Relaxed point defects in Dy2FeN3 (Immm)

Each is one defect in a periodic cell, named by the atoms that it adds and removes. Nearby atoms may have rearranged, and its site needn't be the most stable one. Unless it was free, the lattice is the bulk crystal's, which may come from another functional.

One interstitial F atom (Dy24FFe12N36, net moment 0.5 μB), relaxed in PBEsol with the lattice free:
73
Lattice="6.7075 -7.1754 -0.014 8.4403 1.839 -6.1319 8.4134 1.8376 6.0939" pbc="T T T"
Fe 11.756 -1.755 -6.069
Dy 13.487 -3.503 -4.305
Dy 10.137 0.091 -4.286
N 15.196 -5.262 -4.153
N 11.801 -5.254 -4.14
N 11.797 -1.735 -4.135
F 7.03 0.248 -2.167
N 13.48 -3.553 -1.98
N 6.742 -3.547 -1.957
N 10.11 -3.538 -1.967
N 16.851 -3.493 -1.977
N 20.216 -3.507 -1.976
N 10.104 0.07 -1.961
N 13.49 0.079 -2.024
N 16.865 0.087 -1.978
N 3.362 0.038 -1.905
Dy 8.419 -5.341 -1.798
Dy 11.749 -5.268 -1.825
Dy 15.241 -5.221 -1.811
Dy 8.462 -1.772 -1.829
Dy 11.792 -1.719 -1.818
Dy 15.169 -1.69 -1.825
Dy 18.53 -1.703 -1.821
Dy 11.837 1.86 -1.81
Dy 15.184 1.873 -1.788
Dy 4.965 -1.951 -1.598
Fe 13.443 0.036 -0.065
Fe 6.772 -7.111 -0.029
N 13.461 -5.37 -0.035
N 6.754 -5.329 0.005
N 10.113 -5.334 0.009
Fe 6.771 -3.546 0.023
Fe 10.095 -3.539 0.01
Fe 13.469 -3.541 -0.026
Fe 16.858 -3.497 -0.014
Fe 20.201 -3.492 -0.023
N 13.449 -1.753 -0.047
N 6.775 -1.691 -0.049
N 10.088 -1.737 -0.005
N 16.851 -1.697 -0.007
N 20.204 -1.699 -0.028
Fe 3.387 0.045 0.02
Fe 10.106 0.071 0.015
Fe 16.871 0.097 -0.009
N 10.141 1.877 0.01
N 13.492 1.853 0.018
N 16.926 1.919 -0.05
N 3.308 -1.773 0.06
Fe 6.762 0.062 0.295
Dy 15.293 2.057 1.632
Dy 8.424 -5.343 1.825
Dy 11.758 -5.322 1.839
Dy 15.181 -5.289 1.824
Dy 8.446 -1.761 1.843
Dy 11.752 -1.811 1.794
Dy 15.193 -1.756 1.804
Dy 18.531 -1.69 1.793
N 13.407 -0.122 1.81
Dy 11.82 1.931 1.833
Dy 5.023 -1.778 1.855
N 13.468 -3.561 1.955
N 6.744 -3.506 1.965
N 10.099 -3.541 1.98
N 16.841 -3.498 1.963
N 3.381 0.05 2.007
N 10.132 0.062 1.974
N 16.833 0.121 1.952
N 6.754 0.049 2.065
N 13.739 0.856 2.592
N 15.155 -5.296 4.127
N 11.773 -1.755 4.147
Dy 13.459 -3.547 4.294
Dy 10.108 0.067 4.294
